Relaxed crystal structures

Sc4HfSiN4 (R-3m), relaxed in r2SCAN:
{"group": "R-3m", "cell": {"a": 3.198, "c": 43.495}, "sites": [["Sc", "6c", 0, 0, 0.2156], ["Sc", "6c", 0, 0, 0.3936], ["Hf", "3a", 0, 0, 0], ["N", "6c", 0, 0, 0.0901], ["N", "6c", 0, 0, 0.3043], ["Si", "3b", 0, 0, 0.5]]}

Sc4HfCN4 (R-3m), relaxed in r2SCAN:
{"group": "R-3m", "cell": {"a": 3.218, "c": 39.55}, "sites": [["Sc", "6c", 0, 0, 0.1995], ["Sc", "6c", 0, 0, 0.4021], ["Hf", "3a", 0, 0, 0], ["N", "6c", 0, 0, 0.0966], ["N", "6c", 0, 0, 0.3026], ["C", "3b", 0, 0, 0.5]]}

Sc4HfN4 (R-3m), relaxed in LDA:
{"group": "R-3m", "cell": {"a": 3.151, "c": 38.722}, "sites": [["Sc", "6c", 0, 0, 0.2039], ["Sc", "6c", 0, 0, 0.3996], ["Hf", "3a", 0, 0, 0], ["N", "6c", 0, 0, 0.1003], ["N", "6c", 0, 0, 0.3009]]}
